Relaxed point defects in LiTa2ZrGaSn2O13 (P21)

Each is one defect in a periodic cell, named by the atoms that it adds and removes. Nearby atoms may have rearranged, and its site needn't be the most stable one. Unless it was free, the lattice is the bulk crystal's, which may come from another functional.

One interstitial H atom (Ga6HLi6O78Sn12Ta12Zr6, charge +1), loosely relaxed in HSE06:
121
Lattice="-5.2627 0 -9.0806 5.3629 0 -9.1385 0 -14.0886 0" pbc="T T T"
O 0.672 -10.508 -16.658
O 0.672 -5.799 -16.66
O 0.67 -1.106 -16.652
Zr -0.349 -11.737 -15.444
Zr -0.357 -7.043 -15.44
Zr -0.36 -2.343 -15.43
O 1.116 -13.05 -14.992
O 1.1 -8.361 -15.003
O 1.108 -3.642 -15.01
O -1.859 -12.728 -14.189
O -1.859 -8.028 -14.209
O -1.848 -3.31 -14.187
O -0.245 -10.526 -13.766
O -0.256 -5.786 -13.814
O -0.236 -1.041 -13.755
Sn 1.521 -0.096 -13.267
Sn 1.467 -9.444 -13.232
Sn 1.454 -4.753 -13.236
O 2.889 -12.804 -12.751
Sn -1.608 -9.384 -12.712
O 2.897 -8.097 -12.744
Sn -1.602 -4.701 -12.71
O 2.852 -3.362 -12.747
Sn -1.66 -0.025 -12.73
O 0.102 -13.085 -12.041
H 0.164 -12.119 -11.988
O 0.096 -8.515 -12.033
O 0.093 -3.816 -12.036
O 1.675 -10.642 -11.583
O 1.734 -5.873 -11.561
O -2.842 -12.939 -11.466
O -2.842 -3.531 -11.458
O 1.667 -1.114 -11.525
O -2.849 -8.247 -11.449
O -1.245 -10.519 -10.964
O -1.232 -1.038 -10.967
Ta 3.135 -11.735 -10.911
Ta 3.124 -7.034 -10.925
O -1.272 -5.784 -10.936
Ta 3.112 -2.331 -10.926
O -4.009 -10.603 -10.301
Ga 0.278 -9.311 -10.294
O -4.016 -5.895 -10.29
Ga 0.284 -4.635 -10.31
O -4.001 -1.197 -10.306
Ga 0.299 -14.086 -10.239
Ta -2.479 -11.707 -10.036
O 2.07 -8.306 -9.958
Ta -2.471 -7.007 -10.04
O 2.067 -3.588 -9.952
Ta -2.459 -2.311 -10.047
O 2.056 -12.998 -9.945
O 3.657 -10.556 -9.515
O 3.662 -5.851 -9.51
O 3.653 -1.155 -9.514
O -0.778 -12.705 -9.404
O -0.804 -7.991 -9.382
O -0.791 -3.28 -9.406
Li -5.205 -11.704 -9.15
Li -5.206 -7.007 -9.153
Li -5.203 -2.308 -9.158
Li 5.305 -14.055 -9.069
Li 5.303 -9.353 -9.069
Li 5.3 -4.654 -9.067
O 0.899 -10.339 -8.837
O 0.902 -5.64 -8.836
O 0.919 -0.982 -8.782
O -3.56 -12.905 -8.724
O -3.564 -8.208 -8.71
O -3.546 -3.498 -8.733
O -1.969 -10.652 -8.284
O -1.972 -5.947 -8.271
O -1.961 -1.245 -8.29
Ta 2.576 -14.057 -8.159
Ta 2.563 -9.351 -8.173
Ta 2.574 -4.667 -8.181
O 4.122 -12.946 -7.922
Ga -0.176 -11.678 -7.929
O 4.11 -8.247 -7.932
Ga -0.182 -6.969 -7.919
O 4.117 -3.543 -7.914
Ga -0.19 -2.314 -7.898
Ta -3.02 -14.084 -7.31
O 1.376 -12.827 -7.279
Ta -3.022 -9.381 -7.298
O 1.368 -8.13 -7.283
Ta -3.033 -4.686 -7.305
O 1.371 -3.447 -7.277
O 2.96 -10.59 -6.763
O 2.95 -5.891 -6.766
O -1.638 -12.924 -6.663
O -1.64 -8.224 -6.657
O -1.624 -3.53 -6.679
O 2.962 -1.19 -6.741
O 0.002 -10.868 -6.193
O 0.004 -6.165 -6.187
O 0.003 -1.48 -6.178
Sn 1.705 -11.733 -5.51
O -2.797 -10.446 -5.476
Sn 1.702 -7.04 -5.508
O -2.792 -5.735 -5.478
Sn 1.698 -2.37 -5.515
O -2.781 -1.081 -5.509
Sn -1.367 -11.794 -4.992
Sn -1.365 -7.093 -4.989
Sn -1.359 -2.428 -4.992
O 0.352 -12.822 -4.407
O 0.35 -8.131 -4.413
O 0.345 -3.447 -4.405
O 1.955 -10.37 -4.018
O 1.955 -5.673 -4.014
O 1.918 -1.005 -4.016
O -1.031 -10.699 -3.209
O -1.016 -5.991 -3.218
O -1.051 -1.288 -3.225
Zr 0.447 -9.384 -2.792
Zr 0.455 -4.699 -2.775
Zr 0.432 -0.004 -2.793
O -0.582 -12.854 -1.559
O -0.571 -8.15 -1.567
O -0.599 -3.439 -1.573

One interstitial H atom (Ga6HLi6O78Sn12Ta12Zr6, atomic moments summing to 0.9 μB), loosely relaxed in HSE06:
121
Lattice="-5.2627 0 -9.0806 5.3629 0 -9.1385 0 -14.0886 0" pbc="T T T"
O 0.678 -10.501 -16.664
O 0.671 -5.804 -16.659
O 0.663 -1.113 -16.682
Zr -0.333 -11.753 -15.449
Zr -0.362 -7.045 -15.439
Zr -0.364 -2.329 -15.445
O 1.134 -13.056 -15.073
O 1.102 -8.354 -15.003
O 1.11 -3.642 -15.012
O -1.85 -12.714 -14.201
O -1.852 -8.036 -14.206
O -1.862 -3.342 -14.208
O -0.232 -10.524 -13.772
O -0.257 -5.787 -13.81
O -0.308 -1.07 -13.801
Sn 1.474 -9.44 -13.232
Sn 1.453 -4.751 -13.24
Sn 1.569 -0.161 -13.233
O 2.932 -12.734 -12.722
Sn -1.602 -9.393 -12.71
O 2.895 -8.089 -12.745
Sn -1.614 -4.7 -12.711
O 2.839 -3.345 -12.746
Sn -1.666 -0.021 -12.741
O 0.053 -13.096 -11.994
O 0.098 -8.514 -12.036
O 0.088 -3.822 -12.041
H 0.104 -12.117 -11.919
O 1.675 -10.618 -11.565
O 1.734 -5.868 -11.562
O -2.858 -12.935 -11.483
O -2.844 -3.54 -11.456
O -2.835 -8.242 -11.447
O 1.611 -1.187 -11.362
O -1.235 -10.524 -10.97
O -1.253 -1.053 -10.978
Ta 3.135 -11.741 -10.921
Ta 3.127 -7.03 -10.922
O -1.267 -5.785 -10.936
Ta 3.098 -2.33 -10.905
O -4.001 -10.593 -10.301
Ga 0.279 -9.332 -10.299
O -4.011 -5.902 -10.283
Ga 0.287 -4.635 -10.305
O -4.018 -1.204 -10.326
Ga 0.281 -0.018 -10.237
Ta -2.493 -11.733 -10.033
O 2.069 -8.302 -9.962
Ta -2.462 -7.007 -10.037
Ta -2.466 -2.294 -10.04
O 2.069 -12.995 -9.943
O 2.072 -3.625 -9.939
O 3.668 -10.54 -9.519
O 3.663 -5.863 -9.503
O 3.664 -1.158 -9.5
O -0.781 -12.701 -9.405
O -0.802 -8 -9.385
O -0.791 -3.286 -9.415
Li -5.199 -11.698 -9.151
Li -5.207 -2.309 -9.159
Li 5.316 -14.05 -9.076
Li 5.305 -9.35 -9.071
Li -5.205 -7.007 -9.147
Li 5.293 -4.657 -9.062
O -3.544 -12.907 -8.771
O 0.902 -10.344 -8.829
O 0.897 -5.653 -8.832
O -3.565 -8.206 -8.71
O -3.553 -3.506 -8.726
O 0.899 -0.961 -8.743
O -1.965 -10.639 -8.287
O -1.973 -5.95 -8.268
O -1.959 -1.245 -8.333
Ta 2.573 -14.052 -8.165
Ta 2.572 -9.36 -8.185
Ta 2.565 -4.665 -8.177
O 4.122 -12.943 -7.924
Ga -0.19 -11.686 -7.918
O 4.115 -8.245 -7.932
Ga -0.182 -6.984 -7.914
O 4.105 -3.551 -7.919
Ga -0.217 -2.31 -7.896
Ta -3.026 -14.077 -7.283
O 1.38 -12.814 -7.276
Ta -3.022 -9.384 -7.303
O 1.372 -8.131 -7.286
Ta -3.036 -4.685 -7.305
O 1.359 -3.454 -7.275
O 2.965 -10.581 -6.769
O 2.952 -5.899 -6.764
O 2.951 -1.194 -6.755
O -1.62 -12.893 -6.682
O -1.636 -8.216 -6.66
O -1.607 -3.545 -6.69
O 0.014 -10.848 -6.19
O 0.01 -6.168 -6.184
O 0.01 -1.488 -6.169
O -2.73 -1.115 -5.633
Sn 1.715 -11.721 -5.515
O -2.794 -10.436 -5.479
Sn 1.712 -7.047 -5.509
O -2.788 -5.731 -5.475
Sn 1.704 -2.372 -5.515
Sn -1.351 -11.769 -4.991
Sn -1.363 -7.089 -4.985
Sn -1.355 -2.441 -4.995
O 0.36 -12.813 -4.413
O 0.353 -8.125 -4.413
O 0.344 -3.447 -4.396
O 1.961 -10.365 -4.021
O 1.954 -5.687 -4.01
O 1.902 -1.001 -4.022
O -1.01 -10.657 -3.208
O -1.014 -5.987 -3.216
O -1.097 -1.276 -3.22
Zr 0.424 -14.087 -2.799
Zr 0.463 -9.374 -2.783
Zr 0.462 -4.693 -2.757
O -0.569 -12.848 -1.552
O -0.568 -8.14 -1.564
O -0.585 -3.462 -1.555

One interstitial H atom (Ga6HLi6O78Sn12Ta12Zr6, charge -1), loosely relaxed in HSE06:
121
Lattice="-5.2627 0 -9.0806 5.3629 0 -9.1385 0 -14.0886 0" pbc="T T T"
O 0.677 -10.493 -16.659
O 0.666 -5.806 -16.712
O 0.683 -1.092 -16.667
Zr -0.375 -7.004 -15.461
Zr -0.328 -2.356 -15.452
Zr -0.361 -11.734 -15.444
O 1.145 -3.644 -15.172
O 1.108 -13.033 -15.003
O 1.118 -8.326 -15.018
O -1.843 -12.731 -14.205
O -1.882 -8.082 -14.24
O -1.848 -3.298 -14.204
O -0.452 -5.795 -13.877
O -0.25 -10.479 -13.812
O -0.217 -1.118 -13.78
Sn 1.451 -9.433 -13.244
Sn 1.611 -4.921 -13.208
Sn 1.478 -0.032 -13.231
O 2.899 -12.768 -12.752
Sn -1.672 -4.702 -12.752
Sn -1.614 -9.395 -12.715
O 2.831 -8.021 -12.744
O 2.983 -3.242 -12.698
Sn -1.585 0 -12.709
O 0.103 -13.189 -12.04
O 0.086 -8.512 -12.044
O -0.027 -3.675 -11.935
H -0.082 -2.711 -11.814
O 1.741 -10.555 -11.571
O -2.841 -8.242 -11.464
O -2.877 -3.536 -11.495
O 1.692 -1.168 -11.539
O -2.811 -12.931 -11.446
O 1.56 -5.982 -11.142
O -1.266 -5.76 -11.004
O -1.211 -1.145 -10.987
Ta 3.133 -11.713 -10.922
O -1.256 -10.478 -10.937
Ta 3.078 -7.017 -10.883
Ta 3.131 -2.339 -10.94
Ga 0.294 -14.034 -10.31
O -4 -10.598 -10.282
Ga 0.294 -9.322 -10.303
O -4.023 -5.899 -10.35
O -3.988 -1.181 -10.3
Ga 0.256 -4.722 -10.23
O 2.074 -12.981 -9.962
Ta -2.447 -11.695 -10.033
Ta -2.463 -6.974 -10.047
O 2.077 -3.594 -9.952
Ta -2.501 -2.35 -10.033
O 2.09 -8.37 -9.925
O 3.673 -10.567 -9.496
O 3.684 -5.848 -9.481
O 3.684 -1.123 -9.517
O -0.793 -12.701 -9.387
O -0.781 -7.979 -9.42
O -0.788 -3.299 -9.392
Li -5.202 -6.994 -9.166
Li -5.2 -2.289 -9.156
Li 5.308 -14.035 -9.075
Li -5.199 -11.693 -9.149
Li 5.289 -9.344 -9.062
Li 5.318 -4.642 -9.074
O 0.894 -10.359 -8.834
O -3.536 -3.502 -8.812
O 0.908 -0.947 -8.828
O -3.562 -12.891 -8.714
O -3.547 -8.199 -8.726
O 0.867 -5.612 -8.689
O -1.947 -5.93 -8.395
O -1.97 -10.643 -8.27
O -1.961 -1.225 -8.296
Ta 2.587 -14.057 -8.201
Ta 2.558 -9.358 -8.172
Ta 2.565 -4.647 -8.176
O 4.124 -12.934 -7.932
Ga -0.169 -11.689 -7.915
O 4.097 -8.25 -7.927
Ga -0.232 -6.996 -7.891
O 4.117 -3.535 -7.922
Ga -0.194 -2.286 -7.912
Ta -3.018 -14.069 -7.308
O 1.38 -12.826 -7.288
Ta -3.03 -9.37 -7.307
O 1.35 -8.154 -7.274
Ta -3.016 -4.679 -7.274
O 1.387 -3.393 -7.273
O 2.961 -10.604 -6.764
O 2.926 -5.897 -6.786
O 2.973 -1.171 -6.772
O -1.631 -12.9 -6.66
O -1.583 -8.251 -6.696
O -1.604 -3.463 -6.693
O 0.017 -10.856 -6.19
O 0.019 -6.182 -6.16
O 0.026 -1.422 -6.193
O -2.645 -5.85 -5.8
Sn 1.719 -11.742 -5.515
O -2.779 -10.411 -5.473
Sn 1.711 -7.064 -5.515
Sn 1.723 -2.307 -5.522
O -2.788 -1.02 -5.483
Sn -1.353 -11.771 -4.986
Sn -1.349 -7.138 -4.992
Sn -1.334 -2.339 -4.994
O 0.361 -12.807 -4.416
O 0.345 -8.135 -4.388
O 0.367 -3.402 -4.42
O 1.958 -10.392 -4.009
O 1.883 -5.682 -4.029
O 1.971 -0.957 -4.024
O -1.009 -10.669 -3.218
O -1.125 -5.959 -3.207
O -0.975 -1.21 -3.211
Zr 0.485 -14.046 -2.777
Zr 0.411 -4.676 -2.804
Zr 0.47 -9.376 -2.744
O -0.561 -12.816 -1.564
O -0.563 -8.175 -1.536
O -0.557 -3.439 -1.545
